Relaxed structures: Ti5PdSb2

Films of Ti5PdSb2 were cut with (100) or (101) faces. Each has the bulk's composition, and bare surfaces. Indices refer to the conventional cell of the ordered crystal (I4/mcm). The in-plane lattice was held at the bulk's, and all atoms relaxed.

Ti5PdSb2 (I4/mcm), relaxed in PBEsol:
{"group": "I4/mcm", "cell": {"a": 10.39, "c": 5.132}, "sites": [["Pd", "4a", 0, 0, 0.25], ["Sb", "8h", 0.1635, 0.3365, 0.5], ["Ti", "4b", 0, 0.5, 0.25], ["Ti", "16k", 0.0756, 0.2172, 0]]}

The (100) surface of Ti5PdSb2 (I4/mcm), 10.4 Å film, relaxed in r2SCAN:
32
Lattice="10.4537 0 0 0 5.2037 0 0 0 22.7072" pbc="T T F"
Sb 1.842 2.599 6.905
Ti 4.573 2.599 6.853
Ti 5.881 5.201 6.853
Sb 8.611 5.201 6.905
Ti 7.403 2.599 7.807
Ti 3.051 5.201 7.807
Ti 0 1.298 8.598
Ti 0 3.9 8.598
Pd 5.227 1.298 9.003
Pd 5.227 3.9 9.003
Ti 2.962 2.599 9.564
Ti 7.492 5.201 9.564
Sb 8.727 2.599 10.323
Sb 1.727 5.201 10.323
Ti 6.05 2.599 11.227
Ti 4.403 5.201 11.227
Ti 0.823 2.599 11.48
Ti 9.63 5.201 11.48
Sb 3.5 2.599 12.384
Sb 6.954 5.201 12.384
Ti 8.189 2.599 13.144
Ti 2.265 5.201 13.144
Pd 0 1.298 13.704
Pd 0 3.9 13.704
Ti 5.227 1.298 14.109
Ti 5.227 3.9 14.109
Ti 2.176 2.599 14.901
Ti 8.278 5.201 14.901
Sb 7.069 2.599 15.802
Sb 3.385 5.201 15.802
Ti 9.8 2.599 15.854
Ti 0.654 5.201 15.854

The (100) surface of Ti5PdSb2 (I4/mcm), 10.4 Å film, relaxed in PBEsol:
32
Lattice="10.3898 0 0 0 5.1315 0 0 0 22.7072" pbc="T T F"
Sb 1.83 2.563 6.927
Ti 4.539 2.563 6.884
Ti 5.85 5.129 6.884
Sb 8.56 5.129 6.927
Ti 7.364 2.563 7.843
Ti 3.026 5.129 7.843
Ti 0 1.28 8.611
Ti 0 3.846 8.611
Pd 5.195 1.28 9.025
Pd 5.195 3.846 9.025
Ti 2.939 2.563 9.57
Ti 7.451 5.129 9.57
Sb 8.675 2.563 10.336
Sb 1.715 5.129 10.336
Ti 6.018 2.563 11.229
Ti 4.372 5.129 11.229
Ti 0.823 2.563 11.478
Ti 9.567 5.129 11.478
Sb 3.48 2.563 12.371
Sb 6.91 5.129 12.371
Ti 8.134 2.563 13.138
Ti 2.256 5.129 13.138
Pd 0 1.28 13.683
Pd 0 3.846 13.683
Ti 5.195 1.28 14.096
Ti 5.195 3.846 14.096
Ti 2.169 2.563 14.864
Ti 8.221 5.129 14.864
Sb 7.025 2.563 15.781
Ti 9.734 2.563 15.823
Ti 0.655 5.129 15.823
Sb 3.365 5.129 15.781

The (101) surface of Ti5PdSb2 (I4/mcm), 11.5 Å film, relaxed in r2SCAN:
40
Lattice="7.8364 -0.0049 0 -0.859 7.7892 0 0 0 23.8079" pbc="T T F"
Sb 3.504 1.645 6.85
Ti 5.871 5.703 6.832
Pd 7.408 0.303 7.178
Ti 3.333 4.412 7.186
Ti 1.203 7.089 7.339
Sb 0.401 4.372 7.48
Ti 5.934 2.754 7.614
Ti 3.942 7.218 8.158
Ti 1.214 1.967 8.721
Sb 4.908 4.892 9.343
Ti -0.73 6.612 9.384
Pd 6.544 1.135 9.543
Ti 2.204 5.035 9.497
Ti 4.049 2.281 9.727
Sb 1.753 7.7 10.062
Ti 7.17 3.697 10.391
Ti 4.278 7.134 11.123
Sb 1.8 3.11 11.45
Ti 0.321 0.737 11.721
Pd 5.708 1.914 11.904
Ti 1.297 5.74 11.904
Ti 4.267 4.22 12.087
Sb 6.464 5.949 12.358
Ti 3.216 1.066 12.685
Ti 7.321 3.562 13.416
Sb 3.195 6.408 13.746
Ti 6.253 0.305 14.081
Pd 4.843 2.66 14.265
Ti 0.497 6.565 14.31
Ti 2.384 3.821 14.424
Sb 0.919 1.448 14.465
Ti 5.391 5.241 15.087
Ti 3.337 0.742 15.65
Ti 6.518 2.23 16.194
Sb 0.034 4.701 16.328
Ti 2.648 5.794 16.469
Pd 3.921 3.428 16.63
Ti -0.245 7.619 16.622
Ti 1.62 2.494 16.976
Sb 4.822 7.483 16.958

The (101) surface of Ti5PdSb2 (I4/mcm), 11.5 Å film, relaxed in PBEsol:
40
Lattice="7.782 0.001 0 -0.8472 7.7358 0 0 0 23.8079" pbc="T T F"
Sb 3.449 1.664 6.93
Ti 5.808 5.685 6.886
Pd 7.327 0.335 7.219
Ti 3.276 4.41 7.245
Ti 1.16 7.055 7.389
Sb 0.375 4.361 7.552
Ti 5.887 2.748 7.654
Ti 3.911 7.202 8.201
Ti 1.171 1.965 8.76
Sb 4.863 4.878 9.373
Ti 7.052 6.582 9.417
Ti 2.177 5.02 9.532
Pd 6.496 1.134 9.574
Ti 4.027 2.281 9.765
Sb 1.739 7.67 10.08
Ti 7.112 3.677 10.401
Ti 4.252 7.104 11.133
Sb 1.781 3.09 11.462
Ti 0.317 0.73 11.725
Pd 5.672 1.908 11.904
Ti 1.302 5.713 11.904
Ti 4.238 4.192 12.083
Sb 6.425 5.905 12.346
Ti 3.21 1.061 12.675
Ti 7.273 3.532 13.407
Sb 3.199 6.361 13.728
Ti 6.222 0.314 14.043
Pd 4.813 2.643 14.234
Ti 0.517 6.507 14.276
Sb 0.93 1.426 14.435
Ti 2.386 3.788 14.391
Ti 5.372 5.176 15.048
Ti 3.345 0.734 15.607
Ti 6.484 2.213 16.154
Sb 0.059 4.644 16.256
Ti 2.652 5.718 16.418
Pd 3.928 3.382 16.589
Ti -0.208 7.533 16.563
Ti 1.629 2.454 16.922
Sb 4.825 7.407 16.878
